Relaxed structures: I4/mmm Y2BiO2(101) on P6322 Ni3N(10-11)

3 cells of Y2BiO2(101) on 3 of Ni3N(10-11), with [1-3-1] along [1-10-1]; the film is strained by +0.1% and −1.7% in the plane and +0.4% along its normal. The learned potential PET-MAD placed the film on the substrate, for up to three pairs of terminations. DFT then relaxed up to 6 Å on each side of the interface, with the rest of the substrate held and the rest of the film rigid, and the same atoms of each slab alone.

The interface (12 Bi, 24 N, 72 Ni, 24 O and 24 Y atoms), relaxed in r2SCAN+rVV10:
156
Lattice="6.8555 5.7914 0 -6.8555 5.7914 0 0 0 40.32" pbc="T T F"
Ni 0.772 1.8 7.322
Ni -1.513 7.591 7.322
Ni 3.057 7.591 7.322
N -0.101 3.356 7.409
N -2.386 9.148 7.409
N 2.184 9.148 7.409
Ni -5.265 5.014 7.654
Ni -0.695 5.014 7.654
Ni 3.876 5.014 7.654
N -4.588 6.683 7.8
N -0.018 6.683 7.8
N 4.552 6.683 7.8
Ni -1.549 2.568 8.073
Ni 3.021 2.568 8.073
Ni 0.736 8.36 8.073
Ni -3.046 5.938 8.539
Ni 1.524 5.938 8.539
Ni 6.094 5.938 8.539
Ni -3.775 3.51 9.028
Ni 0.796 3.51 9.028
Ni -1.489 9.301 9.028
Ni -5.288 6.815 9.557
Ni -0.718 6.815 9.557
Ni 3.852 6.815 9.557
Ni -1.545 4.355 9.979
Ni 3.025 4.355 9.979
Ni 0.74 10.147 9.979
N 0.001 0.258 10.223
N -2.284 6.05 10.223
N 2.286 6.05 10.223
Ni -0.777 1.934 10.486
Ni -3.062 7.725 10.486
Ni 1.508 7.725 10.486
N 0.003 3.61 10.712
N -2.283 9.401 10.712
N 2.288 9.401 10.712
Ni -3.815 5.291 10.971
Ni 0.755 5.291 10.971
Ni 5.325 5.291 10.971
Ni -3.037 2.813 11.417
Ni 1.533 2.813 11.417
Ni -0.752 8.605 11.417
Ni -6.068 6.169 11.913
Ni -1.497 6.169 11.913
Ni 3.073 6.17 11.913
Ni -0.749 3.743 12.406
Ni 3.822 3.743 12.406
Ni 1.536 9.535 12.406
Ni -3.831 7.077 12.863
Ni 0.772 7.065 12.859
Ni 5.325 7.057 12.87
N -2.292 2.959 13.087
N -0.006 8.745 13.1
N 2.293 2.957 13.161
Ni -3.076 4.639 13.333
Ni 1.515 4.622 13.371
Ni -0.795 10.417 13.366
N -0.003 0.503 13.598
N -2.297 6.317 13.58
N 2.33 6.282 13.591
Ni -1.557 8.011 13.845
Ni 0.762 2.181 13.894
Ni 3.054 7.979 13.859
Ni -0.747 5.524 14.239
Ni -5.32 5.532 14.311
Ni 3.84 5.509 14.366
Ni -1.466 3.095 14.72
Ni 0.785 8.883 14.748
Ni 3.042 3.101 14.857
Ni 1.55 6.44 15.245
Ni 6.127 6.377 15.307
Ni -3.067 6.472 15.259
Ni -3.786 4.006 15.688
Ni 0.761 3.971 15.754
N -0.029 5.655 15.93
Ni -1.536 9.717 15.859
N -4.581 5.667 16.008
N 4.649 5.604 16.161
Ni -0.905 7.282 16.187
Ni 3.838 7.267 16.257
Ni 1.499 1.528 16.397
N -2.224 3.169 16.394
N 0.014 8.906 16.463
Ni -1.495 4.848 16.695
Ni 0.784 10.613 16.728
N 2.157 3.227 16.775
Ni 3.037 4.879 16.772
Ni -0.751 2.346 17.038
Ni 1.633 8.2 16.978
Ni -3.06 8.266 17.208
Ni 0.708 5.955 17.546
Ni -3.665 5.803 17.622
Ni 5.472 5.756 17.799
Ni -3.048 3.27 17.992
Ni -0.517 8.706 18.143
Ni 1.039 3.592 18.214
Bi 2.733 6.572 18.882
Bi -4.939 4.224 19.233
Bi -4.346 7.562 19.483
Y -1.329 5.956 19.597
O -0.193 4.04 19.683
O 6.01 5.96 19.747
O -0.883 8.091 19.893
Y -1.465 2.248 19.971
Y 4.87 4.148 20.277
Y 0.922 4.121 21.575
Y -6.219 5.995 21.582
O -0.264 6.005 21.636
Y 0.623 8.015 21.551
O -0.231 2.205 21.78
O -0.481 9.921 21.859
Bi -3.467 4.047 22.43
Bi 3.371 6.284 22.556
Bi -3.452 7.857 22.743
O 0.21 4.126 23.646
O 0.137 0.243 23.707
O 0.147 7.97 23.669
Y -0.869 6.026 23.899
Y -0.875 2.199 23.952
Y -0.938 9.901 24.039
Y 1.78 4.101 25.212
Y -5.076 6.032 25.212
Y 1.78 7.962 25.212
O 0.721 2.183 25.505
O 0.721 6.044 25.505
O 0.721 9.905 25.505
Bi -2.44 4.113 26.439
Bi 4.415 6.044 26.439
Bi -2.44 7.974 26.439
O 1.248 4.122 27.366
O -5.608 6.053 27.366
O 1.248 7.983 27.366
Y 0.19 2.203 27.66
Y 0.19 6.064 27.66
Y 0.19 9.925 27.66
Y 2.897 4.125 28.832
Y -3.959 6.056 28.832
Y 2.897 7.986 28.832
O 1.838 2.193 29.218
O 1.838 6.054 29.218
O 1.838 9.915 29.218
Bi -1.281 4.118 30.41
Bi 5.574 6.049 30.41
Bi -1.281 7.979 30.41
O 2.352 4.124 31.072
O -4.504 6.054 31.072
O 2.352 7.985 31.072
Y 1.334 2.193 31.334
Y 1.334 6.054 31.334
Y 1.334 9.915 31.334
Y 3.847 4.124 32.541
Y -3.009 6.055 32.541
Y 3.847 7.985 32.541
O -3.946 4.124 32.993
O 2.91 6.055 32.993
O -3.946 7.985 32.993

The strained slab of I4/mmm Y2BiO2(101) alone (12 Bi, 24 O and 24 Y atoms), relaxed in r2SCAN+rVV10:
60
Lattice="6.8555 5.7914 0 -6.8555 5.7914 0 0 0 26.88" pbc="T T F"
Bi 2.654 2.26 6.721
Bi -4.235 4.167 6.699
Bi 2.64 5.95 6.706
O -0.652 4.112 6.903
O 6.235 6.083 6.884
O -0.596 7.966 6.869
Y -1.588 2.191 7.148
Y -1.549 6.054 7.115
Y -1.491 9.914 7.06
Y 0.722 4.118 8.626
Y -6.122 6.063 8.623
Y 0.746 7.98 8.618
O -0.348 2.192 8.913
O -0.343 6.055 8.901
O -0.348 9.913 8.889
Bi -3.443 4.115 9.677
Bi 3.418 6.095 9.693
Bi -3.433 7.948 9.714
O 0.202 0.258 10.783
O 0.203 4.124 10.788
O 0.207 7.986 10.778
Y -0.85 2.189 11.088
Y -0.848 6.058 11.08
Y -0.853 9.911 11.073
Y 1.795 4.113 12.325
Y -5.06 6.044 12.325
Y 1.795 7.974 12.325
O 0.737 2.195 12.619
O 0.737 6.056 12.619
O 0.737 9.917 12.619
Bi -2.425 4.125 13.552
Bi 4.431 6.056 13.552
Bi -2.425 7.986 13.552
O 1.264 4.134 14.48
O -5.592 6.065 14.48
O 1.264 7.995 14.48
Y 0.206 2.215 14.774
Y 0.206 6.076 14.774
Y 0.206 9.937 14.774
Y 2.913 4.137 15.946
Y -3.943 6.068 15.946
Y 2.912 7.998 15.946
O 1.854 2.205 16.332
O 1.854 6.066 16.332
O 1.854 9.927 16.332
Bi -1.266 4.13 17.524
Bi 5.59 6.061 17.524
Bi -1.266 7.991 17.524
O 2.368 4.136 18.186
O -4.488 6.066 18.186
O 2.368 7.997 18.186
Y 1.349 2.205 18.447
Y 1.349 6.066 18.447
Y 1.349 9.927 18.447
Y 3.862 4.136 19.654
Y -2.993 6.067 19.654
Y 3.862 7.997 19.654
O -3.93 4.136 20.106
O 2.926 6.067 20.106
O -3.93 7.997 20.106

The interface (12 Bi, 24 N, 72 Ni, 24 O and 24 Y atoms), relaxed in r2SCAN+rVV10:
156
Lattice="6.8555 5.7914 0 -6.8555 5.7914 0 0 0 40.32" pbc="T T F"
Ni -0.687 1.504 7.343
Ni -2.972 7.295 7.343
Ni 1.598 7.295 7.343
Ni -3.777 4.814 7.628
Ni 0.793 4.814 7.628
Ni 5.364 4.814 7.628
N -4.53 6.476 7.65
N 0.041 6.476 7.65
N 4.611 6.476 7.65
Ni 1.563 2.323 7.944
Ni -0.722 8.114 7.944
Ni 3.848 8.114 7.944
N -2.279 3.987 8.177
N 2.291 3.987 8.177
N 0.006 9.778 8.177
Ni -6.043 5.662 8.293
Ni -1.473 5.662 8.293
Ni 3.097 5.662 8.293
Ni -0.738 3.286 8.907
Ni 3.832 3.286 8.907
Ni 1.547 9.078 8.907
Ni -3.79 6.563 9.447
Ni 0.78 6.563 9.447
Ni 5.35 6.563 9.447
Ni -2.99 4.117 9.914
Ni 1.581 4.117 9.914
Ni -0.705 9.909 9.914
Ni 0.735 1.65 10.331
Ni -1.55 7.442 10.331
Ni 3.02 7.442 10.331
N 0.018 3.349 10.607
N -2.267 9.141 10.607
N 2.303 9.141 10.607
Ni -5.359 5.016 10.837
Ni -0.789 5.016 10.837
Ni 3.782 5.016 10.837
N -4.585 6.692 11.089
N -0.015 6.692 11.089
N 4.555 6.692 11.089
Ni -1.524 2.582 11.338
Ni 3.046 2.582 11.338
Ni 0.761 8.374 11.338
Ni -3.043 5.9 11.801
Ni 1.528 5.9 11.801
Ni 6.098 5.9 11.801
Ni -3.783 3.468 12.285
Ni 0.788 3.468 12.285
Ni -1.497 9.259 12.285
Ni -5.32 6.833 12.785
Ni -0.767 6.819 12.781
Ni 3.801 6.847 12.766
Ni 3.029 4.357 13.225
Ni 0.757 10.149 13.235
Ni -1.518 4.36 13.251
N 0.003 0.254 13.482
N -2.289 6.033 13.508
N 2.262 6.05 13.459
Ni -0.773 1.932 13.722
Ni -3.071 7.699 13.752
Ni 1.483 7.72 13.756
N -2.287 9.38 13.943
N 0.013 3.596 13.984
N 2.286 9.39 13.976
Ni 5.312 5.288 14.193
Ni -3.82 5.283 14.254
Ni 0.758 5.283 14.251
Ni -0.746 8.58 14.644
Ni -3.018 2.832 14.654
Ni 1.549 2.821 14.706
Ni 3.075 6.206 15.087
Ni -1.464 6.135 15.201
Ni -6.051 6.182 15.152
Ni 3.827 3.7 15.626
Ni -0.709 3.732 15.708
Ni 1.507 9.511 15.676
Ni -1.459 1.236 16.103
Ni -3.752 7.073 16.23
Ni 0.714 7.045 16.342
N -2.252 2.913 16.363
N 2.3 2.978 16.42
N -0.063 8.732 16.364
Ni -0.803 10.445 16.537
Ni -3.03 4.613 16.621
Ni 1.451 4.639 16.69
N 2.293 6.262 16.742
N 0.048 0.469 16.863
N -2.223 6.253 16.864
Ni 2.988 7.949 16.98
Ni 0.828 2.134 17.132
Ni -1.569 7.948 17.073
Ni 3.859 5.522 17.23
Ni -5.222 5.501 17.438
Ni -0.851 5.472 17.699
Ni -1.56 2.759 18.009
Ni 3.136 3.301 18.03
Ni 0.601 9.071 18.04
Bi -3.889 3.799 19.123
Y 6.374 5.65 19.314
Bi -4.17 7.051 19.509
O -1.022 1.959 19.66
Bi 3.008 5.403 19.666
O -0.618 5.509 19.698
O -0.43 9.25 19.738
Y 0.371 3.595 20.016
Y 0.517 7.317 20.145
Y -2.049 5.507 21.52
Y -1.907 9.347 21.46
O 5.877 5.587 21.592
Y 4.716 7.504 21.569
O -0.982 3.614 21.76
O -0.937 7.387 21.754
Bi -4.696 7.502 22.649
Bi 2.17 9.362 22.649
Bi 2.207 5.379 22.791
O -1.446 1.661 23.63
O -1.451 5.527 23.639
O -1.423 9.384 23.596
Y 6.469 5.53 23.826
Y -0.384 3.594 23.926
Y -0.369 7.448 23.938
Y 3.836 3.586 25.184
Y -3.02 5.516 25.184
Y 3.836 7.447 25.184
O -1.961 3.598 25.478
O 4.894 5.529 25.478
O -1.961 7.459 25.478
Bi 1.2 1.667 26.412
Bi 1.2 5.528 26.412
Bi 1.2 9.389 26.412
O -2.488 5.537 27.339
O 4.367 7.468 27.339
O -2.488 9.398 27.339
Y -1.43 3.618 27.633
Y 5.425 5.549 27.633
Y -1.43 7.479 27.633
Y 2.719 3.61 28.805
Y -4.137 5.54 28.805
Y 2.719 7.471 28.805
O -3.079 3.609 29.191
O 3.777 5.539 29.191
O -3.079 7.469 29.191
Bi 0.041 1.672 30.383
Bi 0.041 5.533 30.383
Bi 0.041 9.394 30.383
O 3.263 3.608 31.045
O -3.592 5.539 31.045
O 3.263 7.469 31.045
Y -2.574 3.608 31.306
Y 4.282 5.538 31.306
Y -2.574 7.469 31.306
Y 1.769 3.609 32.513
Y -5.087 5.539 32.513
Y 1.769 7.47 32.513
O -4.15 3.609 32.966
O 2.705 5.539 32.966
O -4.15 7.47 32.966

The interface (12 Bi, 24 N, 72 Ni, 24 O and 24 Y atoms), relaxed in r2SCAN+rVV10:
156
Lattice="6.8555 5.7914 0 -6.8555 5.7914 0 0 0 40.32" pbc="T T F"
Ni 0.772 1.8 7.449
Ni -1.513 7.591 7.449
Ni 3.057 7.591 7.449
N -0.101 3.356 7.536
N -2.386 9.148 7.536
N 2.184 9.148 7.536
Ni -5.265 5.014 7.781
Ni -0.695 5.014 7.781
Ni 3.876 5.014 7.781
N -4.588 6.683 7.927
N -0.018 6.683 7.927
N 4.552 6.683 7.927
Ni -1.549 2.568 8.2
Ni 3.021 2.568 8.2
Ni 0.736 8.36 8.2
Ni -3.046 5.938 8.666
Ni 1.524 5.938 8.666
Ni 6.094 5.938 8.666
Ni -3.775 3.51 9.155
Ni 0.796 3.51 9.155
Ni -1.489 9.301 9.155
Ni -5.288 6.815 9.684
Ni -0.718 6.815 9.684
Ni 3.852 6.815 9.684
Ni -1.545 4.355 10.107
Ni 3.025 4.355 10.107
Ni 0.74 10.147 10.107
N 0.001 0.258 10.351
N -2.284 6.05 10.351
N 2.286 6.05 10.351
Ni -0.777 1.934 10.613
Ni -3.062 7.725 10.613
Ni 1.508 7.725 10.613
N 0.003 3.61 10.84
N -2.283 9.401 10.84
N 2.288 9.401 10.84
Ni -3.815 5.291 11.099
Ni 0.755 5.291 11.099
Ni 5.325 5.291 11.099
Ni -3.037 2.813 11.544
Ni 1.533 2.813 11.544
Ni -0.752 8.605 11.544
Ni -6.068 6.169 12.041
Ni -1.497 6.169 12.041
Ni 3.073 6.17 12.041
Ni -0.749 3.743 12.534
Ni 3.822 3.743 12.534
Ni 1.536 9.535 12.534
Ni -3.805 7.061 12.988
Ni 0.755 7.057 12.988
Ni 5.322 7.053 13.013
N 2.279 2.943 13.232
N -2.283 2.952 13.233
N 0.003 8.744 13.248
Ni -3.057 4.632 13.465
Ni 1.499 4.612 13.49
Ni -0.792 10.409 13.489
N 0 0.489 13.732
N -2.257 6.296 13.716
N 2.288 6.283 13.716
Ni 3.024 7.987 13.941
Ni 0.738 2.183 13.979
Ni -1.521 7.982 13.985
Ni -5.292 5.53 14.401
Ni -0.72 5.526 14.44
Ni 3.807 5.517 14.474
Ni -1.488 3.104 14.887
Ni 3.071 3.064 14.888
Ni 0.791 8.822 14.908
Ni -2.985 6.442 15.401
Ni 1.544 6.395 15.414
Ni 6.094 6.365 15.454
Ni -3.785 3.964 15.823
Ni -1.549 9.757 15.838
Ni 0.761 3.912 15.915
N -4.497 5.642 16.146
N 0.025 5.61 16.169
N 4.547 5.656 16.219
Ni 3.729 7.367 16.263
Ni 1.446 1.433 16.358
Ni -0.749 7.295 16.473
N 2.3 3.083 16.601
N -2.293 3.188 16.621
N 0.012 8.966 16.713
Ni 0.85 10.591 16.698
Ni 3.029 4.773 16.859
Ni -1.51 4.852 16.857
Ni -0.78 2.343 17.152
Ni 1.563 8.143 17.187
Ni -2.953 8.167 17.21
Ni 0.79 5.695 17.796
Ni -3.654 5.828 17.754
Ni 4.745 6.172 18.037
Ni -1.022 9.696 18.088
Ni 1.606 2.909 18.234
Ni -3.165 3.365 18.214
Y -6.452 5.99 19.282
Bi 3.615 4.22 19.483
Y -0.695 7.5 19.513
Y -0.57 3.834 19.637
O 0.534 5.736 19.731
O 0.149 9.564 19.698
O 0.934 2.238 19.883
Bi 3.753 7.469 20.216
Bi -3.286 5.513 20.412
O -6.755 5.873 21.546
O -0.12 7.666 21.613
O 0.03 3.893 21.738
Y 0.937 9.617 21.773
Y 1.034 5.822 21.944
Y 1.14 1.983 22.051
Y 5.309 5.846 23.131
Y -1.639 3.881 23.193
Y -1.656 7.721 23.222
O -0.589 9.672 23.374
O -0.548 1.958 23.455
O -0.6 5.815 23.459
Bi 2.676 3.962 24.319
Bi 2.626 7.718 24.337
Bi -4.265 5.805 24.514
O -1.042 3.891 25.298
O 5.814 5.821 25.298
O -1.042 7.752 25.298
Y 0.016 1.949 25.591
Y 0.016 5.81 25.591
Y 0.016 9.671 25.591
Y -2.622 3.912 26.863
Y 4.234 5.843 26.863
Y -2.622 7.773 26.863
O -1.563 1.969 27.157
O -1.563 5.83 27.157
O -1.563 9.691 27.157
Bi 1.598 3.9 28.09
Bi -5.257 5.83 28.09
Bi 1.598 7.761 28.09
O -2.094 3.902 29.041
O 4.762 5.832 29.041
O -2.094 7.763 29.041
Y -0.972 1.972 29.254
Y -0.972 5.833 29.254
Y -0.972 9.694 29.254
Y -3.512 3.902 30.756
Y 3.344 5.832 30.756
Y -3.512 7.763 30.756
O 4.396 3.903 30.921
O -2.46 5.833 30.921
O 4.396 7.764 30.921
Bi 0.788 3.906 31.591
Bi -6.068 5.836 31.591
Bi 0.788 7.767 31.591
Y -1.661 1.973 32.854
O -2.622 3.903 32.905
Y -1.661 5.833 32.854
O 4.234 5.833 32.905
O -2.622 7.764 32.905
Y -1.661 9.694 32.854

The strained slab of I4/mmm Y2BiO2(101) alone (12 Bi, 24 O and 24 Y atoms), relaxed in r2SCAN+rVV10:
60
Lattice="6.8555 5.7914 0 -6.8555 5.7914 0 0 0 26.88" pbc="T T F"
O -0.119 1.931 6.729
O -0.119 5.792 6.729
O -0.119 9.653 6.729
Y -1.091 3.861 6.827
Y 5.764 5.792 6.827
Y -1.091 7.722 6.827
Bi 3.408 3.861 8.146
Bi -3.447 5.792 8.146
Bi 3.408 7.722 8.146
O -0.209 3.861 8.725
O 6.646 5.792 8.725
O -0.209 7.722 8.725
Y 0.834 1.931 8.831
Y 0.834 5.792 8.831
Y 0.834 9.653 8.831
Y -1.667 3.861 10.413
Y 5.188 5.792 10.413
Y -1.667 7.722 10.413
O -0.536 1.931 10.613
O -0.536 5.792 10.613
O -0.536 9.653 10.613
Bi 2.551 3.865 11.784
Bi -4.305 5.796 11.784
Bi 2.551 7.726 11.784
O -1.047 3.865 12.497
O 5.809 5.795 12.497
O -1.047 7.725 12.497
Y 0.011 1.923 12.791
Y 0.011 5.784 12.791
Y 0.011 9.645 12.791
Y -2.627 3.886 14.063
Y 4.229 5.816 14.063
Y -2.627 7.747 14.063
O -1.568 1.943 14.356
O -1.568 5.803 14.356
O -1.568 9.664 14.356
Bi 1.593 3.874 15.29
Bi -5.262 5.804 15.29
Bi 1.593 7.735 15.29
O -2.099 3.876 16.24
O 4.757 5.806 16.24
O -2.099 7.737 16.24
Y -0.977 1.946 16.453
Y -0.977 5.807 16.453
Y -0.977 9.668 16.453
Y -3.517 3.876 17.955
Y 3.339 5.806 17.955
Y -3.517 7.737 17.955
O 4.391 3.876 18.121
O -2.465 5.807 18.121
O 4.391 7.737 18.121
Bi 0.783 3.879 18.791
Bi -6.073 5.81 18.791
Bi 0.783 7.74 18.791
Y -1.666 1.946 20.053
O -2.627 3.877 20.104
Y -1.666 5.807 20.053
O 4.229 5.807 20.104
O -2.627 7.738 20.104
Y -1.666 9.668 20.053
